Relaxed structures from a DFT study of SiH(NMe2)3 adsorbed on amorphous Al2O3 with 7.2 F per nm²

They can include metastable forms and reference structures, such as a clean host or a free molecule. Learned potentials proposed many of the starting structures, and made any amorphous part.

A slab (Al36C6F8H25N3O53Si), relaxed in r2SCAN+rVV10 with the first 52 atoms held:
132
Lattice="10.3634 0 0 -0.0736 10.699 0 0 0 32" pbc="T T F"
H 0.559 4.656 5
H 9.607 0.713 5.199
H 5.632 10.403 5.731
O 0.467 5.129 5.829
O 9.748 10.666 5.761
H 9.216 6.821 6.071
O 5.081 10.394 6.52
H 5.85 3.325 6.611
H 1.074 0.032 6.696
O 8.667 6.339 6.703
O 9.895 2.857 6.856
O 7.309 9.059 6.923
O 7.394 1.112 7.008
O 5.21 2.731 7.013
O 2.407 3.369 7.13
Al 9.449 4.684 7.081
Al 1.776 5.05 7.104
O 2.843 6.349 7.106
Al 8.641 10.293 7.097
O 1.708 0.529 7.281
Al 1.059 2.227 7.485
Al 5.694 1.061 7.626
O 7.882 4.029 7.639
O 9.609 8.793 7.656
Al 8.473 2.212 7.85
Al 5.698 9.097 7.78
Al 8.071 7.673 7.858
O 3.776 9.044 8.201
Al 3.864 3.176 8.336
O 0.419 4.942 8.326
O 9.387 0.712 8.424
Al 3.141 7.388 8.432
O 4.031 1.361 8.509
O 6.329 7.542 8.528
Al 2.936 10.63 8.5
O 5.972 10.427 8.972
Al 6.879 4.149 9.114
O 0.801 2.328 9.245
O 5.134 4.168 9.174
Al 10.305 8.272 9.16
O 1.593 7.613 9.329
O 9.011 7.104 9.36
O 7.605 2.534 9.503
O 2.728 4.054 9.619
Al 0.226 0.58 9.739
O 4.096 6.629 9.674
Al 0.954 4.024 9.782
O 1.936 10.629 9.955
O 7.274 5.504 10.122
Al 5.875 6.843 10.183
O 9.971 9.604 10.252
Al 4.009 4.947 10.604
Al 8.88 5.933 10.692
Al 5.902 10.093 10.687
O 10.064 4.591 10.881
Al 8.134 1.847 11.045
Al 1.994 7.256 11.037
O 9.811 1.264 11.234
O 6.339 8.368 11.212
O 7.031 0.554 11.481
O 2.465 5.638 11.5
O 5.21 5.706 11.658
O 0.324 7.46 11.66
Al 2.605 10.437 11.684
O 4.47 10.561 11.667
Al 10.081 9.15 11.907
O 2.777 8.548 11.972
O 8.058 3.23 12.13
O 2.309 1.439 12.326
O 5.273 2.468 12.339
O 8.631 5.933 12.483
O 0.904 10.195 12.596
Al 9.524 4.306 12.717
Al 0.454 1.214 12.755
Al 5.758 0.691 12.946
F 0.396 3.007 12.937
Al 7.052 8.426 12.946
Al 3.643 2.329 13.03
O 8.838 8.539 12.955
Al 2.256 5.231 13.23
Al 6.682 3.157 13.253
Al 9.95 6.949 13.318
Al 5.123 5.911 13.409
O 3.26 3.903 13.5
O 0.551 5.43 13.474
Al 2.752 8.143 13.709
O 6.611 9.958 13.662
O 3.447 6.526 13.822
O 6.472 7.031 13.855
F 4.273 1.038 14.072
O 9.522 1.157 14.079
O 6.855 1.651 14.131
O 6.161 4.617 14.051
F 1.056 7.881 14.152
O 8.709 4.101 14.411
Al 7.938 0.319 14.56
Al 7.608 5.626 14.557
F 3.423 9.289 14.67
F 9.024 6.749 14.837
Al 9.455 2.649 15.152
F 0.626 2.993 15.704
F 8.189 10.031 15.857
H 2.447 4.914 15.998
H 3.58 3.585 16.208
H 6.427 7.719 16.257
F 8.431 2.061 16.35
H 3.085 7.146 16.393
H 6.008 3.468 16.479
N 7.26 5.773 16.538
C 3.259 4.537 16.626
N 4.361 5.509 16.657
H 9.365 5.629 16.837
H 8.106 7.713 16.762
C 7.146 7.222 16.902
Si 5.839 4.772 17.131
C 3.841 6.796 17.102
H 8.464 4.147 17.234
H 4.611 7.559 17.161
C 8.45 5.236 17.278
H 2.839 4.362 17.625
H 6.852 7.328 17.95
H 3.345 6.719 18.08
H 8.396 5.537 18.325
H 6.917 2.623 18.519
N 5.975 4.481 18.808
C 6.683 3.321 19.323
H 5.074 6.277 19.424
H 7.626 3.604 19.81
C 5.623 5.433 19.841
H 6.067 2.8 20.065
H 6.513 5.828 20.354
H 4.989 4.962 20.603

A slab (Al36C6F8H25N3O53Si), relaxed in r2SCAN+rVV10 with the first 52 atoms held:
132
Lattice="10.3634 0 0 -0.0736 10.699 0 0 0 32" pbc="T T F"
H 0.559 4.656 5
H 9.607 0.713 5.199
H 5.632 10.403 5.731
O 0.467 5.129 5.829
O 9.748 10.666 5.761
H 9.216 6.821 6.071
O 5.081 10.394 6.52
H 5.85 3.325 6.611
H 1.074 0.032 6.696
O 8.667 6.339 6.703
O 9.895 2.857 6.856
O 7.309 9.059 6.923
O 7.394 1.112 7.008
O 5.21 2.731 7.013
O 2.407 3.369 7.13
Al 9.449 4.684 7.081
Al 1.776 5.05 7.104
O 2.843 6.349 7.106
Al 8.641 10.293 7.097
O 1.708 0.529 7.281
Al 1.059 2.227 7.485
Al 5.694 1.061 7.626
O 7.882 4.029 7.639
O 9.609 8.793 7.656
Al 8.473 2.212 7.85
Al 5.698 9.097 7.78
Al 8.071 7.673 7.858
O 3.776 9.044 8.201
Al 3.864 3.176 8.336
O 0.419 4.942 8.326
O 9.387 0.712 8.424
Al 3.141 7.388 8.432
O 4.031 1.361 8.509
O 6.329 7.542 8.528
Al 2.936 10.63 8.5
O 5.972 10.427 8.972
Al 6.879 4.149 9.114
O 0.801 2.328 9.245
O 5.134 4.168 9.174
Al 10.305 8.272 9.16
O 1.593 7.613 9.329
O 9.011 7.104 9.36
O 7.605 2.534 9.503
O 2.728 4.054 9.619
Al 0.226 0.58 9.739
O 4.096 6.629 9.674
Al 0.954 4.024 9.782
O 1.936 10.629 9.955
O 7.274 5.504 10.122
Al 5.875 6.843 10.183
O 9.971 9.604 10.252
Al 4.009 4.947 10.604
Al 8.883 5.93 10.689
Al 5.89 10.097 10.684
O 10.061 4.581 10.883
Al 1.999 7.241 11.042
Al 8.124 1.86 11.052
O 9.8 1.273 11.229
O 6.335 8.378 11.217
O 6.999 0.582 11.472
O 2.474 5.615 11.522
O 5.213 5.71 11.657
O 0.328 7.451 11.657
Al 2.596 10.441 11.682
O 4.455 10.568 11.656
Al 10.086 9.14 11.906
O 2.773 8.543 11.981
O 8.027 3.251 12.133
O 2.28 1.45 12.316
O 5.203 2.519 12.338
O 8.626 5.935 12.47
O 0.902 10.195 12.595
Al 0.435 1.212 12.748
Al 9.499 4.317 12.726
Al 5.739 0.706 12.93
F 0.356 3.007 12.983
Al 7.062 8.466 12.956
O 8.845 8.531 12.955
Al 3.593 2.337 13.064
Al 6.626 3.196 13.232
Al 2.239 5.213 13.261
Al 9.932 6.944 13.317
Al 5.138 5.975 13.394
O 0.531 5.427 13.476
O 3.149 3.85 13.656
Al 2.733 8.136 13.718
O 6.603 9.993 13.667
O 3.44 6.519 13.809
O 6.492 7.061 13.852
F 4.244 1.007 14.047
O 9.505 1.157 14.059
O 6.811 1.684 14.092
O 6.117 4.65 14.077
F 1.038 7.875 14.154
O 8.662 4.106 14.44
Al 7.907 0.384 14.627
Al 7.571 5.641 14.615
F 3.411 9.248 14.716
F 9.02 6.707 14.847
Al 9.415 2.638 15.131
H 4.769 6.53 15.812
F 8.185 9.955 15.807
H 4.658 2.526 15.926
F 0.502 2.985 15.858
F 8.317 1.858 16.183
H 6.293 3.122 16.162
H 6.886 7.99 16.349
N 7.111 5.867 16.582
C 5.346 2.955 16.661
H 8.505 7.474 16.799
H 2.784 3.579 16.953
Si 5.306 5.767 16.957
C 7.449 7.288 16.962
H 4.349 8.383 17.139
N 4.801 4.175 17.224
H 9.005 5.164 17.226
H 7.723 3.936 17.277
H 5.507 2.206 17.445
C 7.95 4.985 17.446
C 3.449 3.953 17.74
H 7.212 7.452 18.014
H 3.031 4.876 18.138
C 4.473 8.099 18.185
N 4.844 6.7 18.301
H 3.473 3.21 18.546
H 7.774 5.217 18.5
H 5.232 8.759 18.627
H 3.525 8.287 18.702
H 5.225 5.191 19.703
C 4.98 6.253 19.672
H 4.043 6.403 20.224
H 5.766 6.808 20.204

A slab (Al36C6F8H25N3O53Si), relaxed in r2SCAN+rVV10 with the first 52 atoms held:
132
Lattice="10.3634 0 0 -0.0736 10.699 0 0 0 32" pbc="T T F"
H 0.559 4.656 5
H 9.607 0.713 5.199
H 5.632 10.403 5.731
O 0.467 5.129 5.829
O 9.748 10.666 5.761
H 9.216 6.821 6.071
O 5.081 10.394 6.52
H 5.85 3.325 6.611
H 1.074 0.032 6.696
O 8.667 6.339 6.703
O 9.895 2.857 6.856
O 7.309 9.059 6.923
O 7.394 1.112 7.008
O 5.21 2.731 7.013
O 2.407 3.369 7.13
Al 9.449 4.684 7.081
Al 1.776 5.05 7.104
O 2.843 6.349 7.106
Al 8.641 10.293 7.097
O 1.708 0.529 7.281
Al 1.059 2.227 7.485
Al 5.694 1.061 7.626
O 7.882 4.029 7.639
O 9.609 8.793 7.656
Al 8.473 2.212 7.85
Al 5.698 9.097 7.78
Al 8.071 7.673 7.858
O 3.776 9.044 8.201
Al 3.864 3.176 8.336
O 0.419 4.942 8.326
O 9.387 0.712 8.424
Al 3.141 7.388 8.432
O 4.031 1.361 8.509
O 6.329 7.542 8.528
Al 2.936 10.63 8.5
O 5.972 10.427 8.972
Al 6.879 4.149 9.114
O 0.801 2.328 9.245
O 5.134 4.168 9.174
Al 10.305 8.272 9.16
O 1.593 7.613 9.329
O 9.011 7.104 9.36
O 7.605 2.534 9.503
O 2.728 4.054 9.619
Al 0.226 0.58 9.739
O 4.096 6.629 9.674
Al 0.954 4.024 9.782
O 1.936 10.629 9.955
O 7.274 5.504 10.122
Al 5.875 6.843 10.183
O 9.971 9.604 10.252
Al 4.009 4.947 10.604
Al 8.882 5.933 10.69
Al 5.897 10.098 10.687
O 10.066 4.592 10.881
Al 8.131 1.855 11.047
Al 1.998 7.246 11.045
O 9.806 1.265 11.232
O 6.341 8.373 11.211
O 7.012 0.575 11.478
O 2.486 5.63 11.536
O 5.219 5.708 11.642
O 0.327 7.455 11.661
Al 2.602 10.439 11.688
O 4.463 10.562 11.662
Al 10.089 9.144 11.906
O 2.783 8.538 11.986
O 8.042 3.24 12.129
O 2.3 1.443 12.334
O 5.235 2.49 12.358
O 8.634 5.94 12.475
O 0.905 10.197 12.595
Al 9.512 4.315 12.72
Al 0.447 1.217 12.755
Al 5.74 0.701 12.941
F 0.377 3.012 12.931
Al 7.062 8.439 12.944
O 8.848 8.542 12.962
Al 3.616 2.33 13.08
Al 6.662 3.171 13.251
Al 2.253 5.22 13.274
Al 9.938 6.949 13.328
Al 5.152 5.943 13.373
O 0.543 5.435 13.488
O 3.206 3.874 13.612
O 6.61 9.971 13.648
Al 2.766 8.13 13.723
O 6.485 7.044 13.846
O 3.478 6.513 13.858
O 6.144 4.636 14.049
F 4.264 1.011 14.073
O 9.505 1.161 14.068
O 6.834 1.665 14.129
F 1.064 7.875 14.145
O 8.69 4.103 14.415
Al 7.925 0.335 14.55
Al 7.593 5.623 14.605
F 3.426 9.264 14.703
F 8.995 6.749 14.858
Al 9.454 2.655 15.149
F 0.641 2.944 15.673
F 8.183 10.018 15.829
F 8.413 2.045 16.325
H 5.301 4.679 16.342
H 5.458 7.004 16.25
H 6.983 7.864 16.528
H -0.003 8.486 16.511
N 7.136 5.731 16.562
H 6.689 3.646 16.694
H 0.6 6.824 16.664
C 6.388 7.001 16.821
C 6.221 4.603 16.921
H 9.589 4.866 16.903
C 0.169 7.662 17.211
Si 8.653 5.711 17.667
H 6.129 7.07 17.882
N 9.287 7.268 17.856
H 8.489 9.219 17.915
H 5.978 4.649 17.983
H 0.897 7.995 17.961
H 8.113 3.058 18.306
C 8.69 8.378 18.586
H 7.753 8.086 19.058
N 8.252 4.989 19.161
C 8.032 3.554 19.272
H 9.369 8.724 19.376
H 7.044 3.325 19.692
H 8.787 3.112 19.933
H 8.744 6.641 20.367
C 8.378 5.622 20.459
H 7.419 5.643 20.993
H 9.09 5.067 21.083

A slab (Al36C6F8H25N3O53Si), relaxed in r2SCAN+rVV10 with the first 52 atoms held:
132
Lattice="10.3634 0 0 -0.0736 10.699 0 0 0 32" pbc="T T F"
H 0.559 4.656 5
H 9.607 0.713 5.199
H 5.632 10.403 5.731
O 0.467 5.129 5.829
O 9.748 10.666 5.761
H 9.216 6.821 6.071
O 5.081 10.394 6.52
H 5.85 3.325 6.611
H 1.074 0.032 6.696
O 8.667 6.339 6.703
O 9.895 2.857 6.856
O 7.309 9.059 6.923
O 7.394 1.112 7.008
O 5.21 2.731 7.013
O 2.407 3.369 7.13
Al 9.449 4.684 7.081
Al 1.776 5.05 7.104
O 2.843 6.349 7.106
Al 8.641 10.293 7.097
O 1.708 0.529 7.281
Al 1.059 2.227 7.485
Al 5.694 1.061 7.626
O 7.882 4.029 7.639
O 9.609 8.793 7.656
Al 8.473 2.212 7.85
Al 5.698 9.097 7.78
Al 8.071 7.673 7.858
O 3.776 9.044 8.201
Al 3.864 3.176 8.336
O 0.419 4.942 8.326
O 9.387 0.712 8.424
Al 3.141 7.388 8.432
O 4.031 1.361 8.509
O 6.329 7.542 8.528
Al 2.936 10.63 8.5
O 5.972 10.427 8.972
Al 6.879 4.149 9.114
O 0.801 2.328 9.245
O 5.134 4.168 9.174
Al 10.305 8.272 9.16
O 1.593 7.613 9.329
O 9.011 7.104 9.36
O 7.605 2.534 9.503
O 2.728 4.054 9.619
Al 0.226 0.58 9.739
O 4.096 6.629 9.674
Al 0.954 4.024 9.782
O 1.936 10.629 9.955
O 7.274 5.504 10.122
Al 5.875 6.843 10.183
O 9.971 9.604 10.252
Al 4.009 4.947 10.604
Al 8.877 5.945 10.709
Al 5.892 10.092 10.682
O 10.07 4.608 10.889
Al 8.133 1.841 11.041
Al 1.986 7.229 11.04
O 9.812 1.266 11.229
O 6.344 8.38 11.21
O 7.012 0.563 11.469
O 2.485 5.62 11.536
O 5.212 5.721 11.642
O 0.306 7.43 11.655
Al 2.602 10.426 11.686
O 4.46 10.548 11.663
Al 10.079 9.135 11.902
O 2.768 8.523 11.972
O 8.051 3.241 12.103
O 2.302 1.425 12.332
O 5.212 2.494 12.302
O 8.614 5.903 12.531
O 0.903 10.178 12.588
Al 9.554 4.278 12.711
Al 0.452 1.199 12.751
Al 5.746 0.695 12.934
F 0.428 3.002 12.929
O 8.842 8.517 12.945
Al 7.059 8.488 12.957
Al 3.614 2.33 13.06
Al 6.637 3.169 13.185
Al 2.264 5.218 13.276
Al 5.146 5.966 13.378
Al 9.963 6.956 13.356
O 0.555 5.432 13.477
O 3.201 3.864 13.625
Al 2.75 8.136 13.711
O 6.6 9.998 13.684
O 6.49 7.062 13.808
O 3.471 6.524 13.856
O 6.169 4.646 13.978
F 4.277 1.037 14.069
O 9.526 1.171 14.051
O 6.825 1.684 14.072
F 1.056 7.873 14.157
Al 7.668 5.64 14.323
O 8.727 4.082 14.386
F 3.377 9.332 14.637
Al 7.921 0.399 14.652
F 9.012 6.738 14.864
Al 9.413 2.631 15.144
F 8.241 9.915 15.762
F 0.489 2.969 15.89
H 5.107 8.496 15.949
H 7.288 5.585 16.031
F 8.283 1.811 16.141
H 4.563 4.106 16.054
H 5.42 2.572 16.252
H 6.744 8.194 16.538
H 3.26 6.85 16.677
C 4.962 3.41 16.792
C 5.687 8.136 16.802
N 5.31 6.774 17.165
H 4.12 3.019 17.375
H 9.202 4.928 17.351
Si 6.524 5.619 17.378
C 3.916 6.622 17.528
H 5.515 8.824 17.64
N 5.928 4.064 17.662
H 3.712 5.603 17.855
H 9.832 6.456 17.971
H 6.967 2.31 18.213
C 9.15 5.625 18.19
H 3.646 7.306 18.343
N 7.794 6.103 18.383
C 6.475 3.173 18.673
H 9.521 5.101 19.079
H 8.288 7.981 19.201
H 5.675 2.806 19.327
H 7.202 3.704 19.288
C 7.66 7.108 19.418
H 6.625 7.442 19.488
H 7.956 6.71 20.397
